Relaxed crystal structures

BeGe2Te (R3m), relaxed in r2SCAN+rVV10:
{"group": "R3m", "cell": {"a": 3.996, "c": 19.666}, "sites": [["Ge", "3a", 0, 0, 0], ["Te", "3a", 0, 0, 0.1363], ["Be", "3a", 0, 0, 0.5105], ["Ge", "3a", 0, 0, 0.6255]]}

Be2GaAsTe2 (P3m1), relaxed in r2SCAN+rVV10:
{"group": "P3m1", "cell": {"a": 3.993, "c": 9.762}, "sites": [["Ga", "1a", 0, 0, 0], ["Te", "1a", 0, 0, 0.275], ["Be", "1b", "1/3", "2/3", 0.3581], ["Te", "1b", "1/3", "2/3", 0.6064], ["Be", "1c", "2/3", "1/3", 0.6917], ["As", "1c", "2/3", "1/3", 0.9207]]}

Be3GaAsTe3 (R3m), relaxed in r2SCAN+rVV10:
{"group": "R3m", "cell": {"a": 3.99, "c": 39.074}, "sites": [["Ga", "3a", 0, 0, 0], ["Te", "3a", 0, 0, 0.0689], ["Be", "3a", 0, 0, 0.7563], ["Te", "3a", 0, 0, 0.8185], ["Be", "3a", 0, 0, 0.5062], ["Te", "3a", 0, 0, 0.5683], ["Be", "3a", 0, 0, 0.2562], ["As", "3a", 0, 0, 0.3136]]}
